Crystal record: Hf4Nb4ZnIn (Cmmm)

Hf4Nb4ZnIn was built from Hf2Nb2In (I4/mmm; itself a constructed crystal) by replacing 50% of the In by Zn in an ordered pattern.

Structure relaxed by PBEsol in a DFT program. Relaxed separately: the hybrid HSE06 and the hybrid HSE12+SOC.

Computing times, on virtual CPUs of a shared AMD EPYC server
Method | k-points | One run
PBEsol | 6×6×6 | 69 s on 1 CPU
r2SCAN | 6×6×6 | 64 s on 1 CPU
HSE12+SOC | 6×6×6 | 8.6 min on 16 CPUs
HSE06 | 6×6×6 | 88 s on 8 CPUs
One run is the wall time to compute the 10-atom cell from scratch, at fixed geometry with those k-points, plus any analysis of its bands, orbitals and charges, which differs between methods.

HSE06 tends to make a metal's bands too wide and its moments too large, so a GGA is often nearer to measurement. HSE12+SOC tends to make a metal's bands too wide and its moments too large, so a GGA is often nearer to measurement. HSE12 is a refit of the screened hybrid HSE06, with more exact exchange. The density of states is a broadened average over interpolated bands, and can be 20% or more from the value at the Fermi level itself.

data_Hf4Nb4ZnIn
_symmetry_space_group_name_H-M 'Cmmm'
_symmetry_Int_Tables_number 65
_cell_length_a 4.741
_cell_length_b 16.958
_cell_length_c 4.739
_cell_angle_alpha 90
_cell_angle_beta 90
_cell_angle_gamma 90
loop_
_atom_site_label
_atom_site_fract_x
_atom_site_fract_y
_atom_site_fract_z
Nb1 0 0.2065 0
Nb2 0 0.2939 0.5
Zn1 0 0 0
In1 0 0.5 0.5
Hf1 0 0.3954 0
Hf2 0 0.1042 0.5

Property | Method and value
Formation energy (eV/atom) | PBEsol gives −0.108, HSE06 gives −0.111
Volume per atom (Å³) | PBEsol gives 19.05, HSE06 gives 19.72, HSE12+SOC gives 19.75
Bulk modulus (GPa) | PBEsol gives 133, HSE06 gives 128
Density of states within 0.4 eV of E_F (states/eV per atom) | PBEsol gives 0.91, HSE06 gives 0.76, HSE12+SOC gives 0.71
Shear modulus (GPa) | PBEsol gives 48, HSE06 gives 55
Debye temperature from elasticity (K) | PBEsol gives 262, HSE06 gives 281

It has no band gap in PBEsol, and the states at the Fermi level are mainly Hf d and Nb d. It has none in HSE12+SOC or HSE06 either.

At 0 K, PBEsol finds no imaginary vibration at the zone centre. Its PBEsol energy of mixing from Hf2Nb2In and Hf2Nb2Zn in the I4/mmm structure is +11 meV/atom.